Relaxed crystal structures

Y3P2Se (P-3m1), relaxed in r2SCAN:
{"group": "P-3m1", "cell": {"a": 4.028, "c": 9.948}, "sites": [["Y", "1a", 0, 0, 0], ["Y", "2d", "1/3", "2/3", 0.3146], ["P", "2d", "1/3", "2/3", 0.8348], ["Se", "1b", 0, 0, 0.5]]}

YRhGa3Ge (Cmcm), relaxed in r2SCAN:
{"group": "Cmcm", "cell": {"a": 4.131, "b": 15.602, "c": 6.684}, "sites": [["Y", "4c", 0, 0.3869, 0.25], ["Rh", "4c", 0, 0.7248, 0.25], ["Ge", "4a", 0, 0, 0], ["Ga", "4c", 0, 0.5699, 0.25], ["Ga", "8f", 0, 0.1847, 0.0516]]}

Y3P2Se (C2/m), relaxed in r2SCAN:
{"group": "C2/m", "cell": {"a": 6.984, "b": 12.089, "c": 7, "beta": 109.42}, "sites": [["Se", "4g", 0, 0.1663, 0], ["P", "2b", 0, 0.5, 0], ["P", "2c", 0, 0, 0.5], ["P", "4h", 0, 0.6691, 0.5], ["Y", "4i", 0.2642, 0, 0.2614], ["Y", "8j", 0.2489, 0.3383, 0.2618]]}
